Relaxed crystal structures

ZnIn2SnP4 (I-42m), relaxed in r2SCAN+rVV10:
{"group": "I-42m", "cell": {"a": 5.754, "c": 11.547}, "sites": [["Zn", "2a", 0, 0, 0], ["In", "4d", 0, 0.5, 0.25], ["Sn", "2b", 0, 0, 0.5], ["P", "8i", 0.2397, 0.2397, 0.1188]]}

CuIn3P2Te2 (P-4m2), relaxed in r2SCAN+rVV10:
{"group": "P-4m2", "cell": {"a": 4.262, "c": 12.137}, "sites": [["Cu", "1a", 0, 0, 0], ["In", "1d", 0, 0, 0.5], ["In", "2f", 0.5, 0.5, 0.2639], ["P", "2g", 0, 0.5, 0.3817], ["Te", "2g", 0, 0.5, 0.8845]]}

In3AsP2 (Cc), relaxed in r2SCAN+rVV10:
{"group": "Cc", "cell": {"a": 7.286, "b": 12.624, "c": 7.284, "beta": 109.45}, "sites": [["In", "4a", 0, 0.083, 0], ["In", "4a", 0.0097, 0.2459, 0.5008], ["In", "4a", 0.0118, 0.4124, 0.0086], ["As", "4a", 0.3821, 0.0842, 0.1275], ["P", "4a", 0.3819, 0.2517, 0.6285], ["P", "4a", 0.3825, 0.417, 0.1282]]}

In4AsP3 (I-42m), relaxed in r2SCAN+rVV10:
{"group": "I-42m", "cell": {"a": 5.934, "c": 11.866}, "sites": [["As", "2a", 0, 0, 0], ["P", "2b", 0, 0, 0.5], ["P", "4d", 0, 0.5, 0.25], ["In", "8i", 0.2552, 0.2552, 0.127]]}
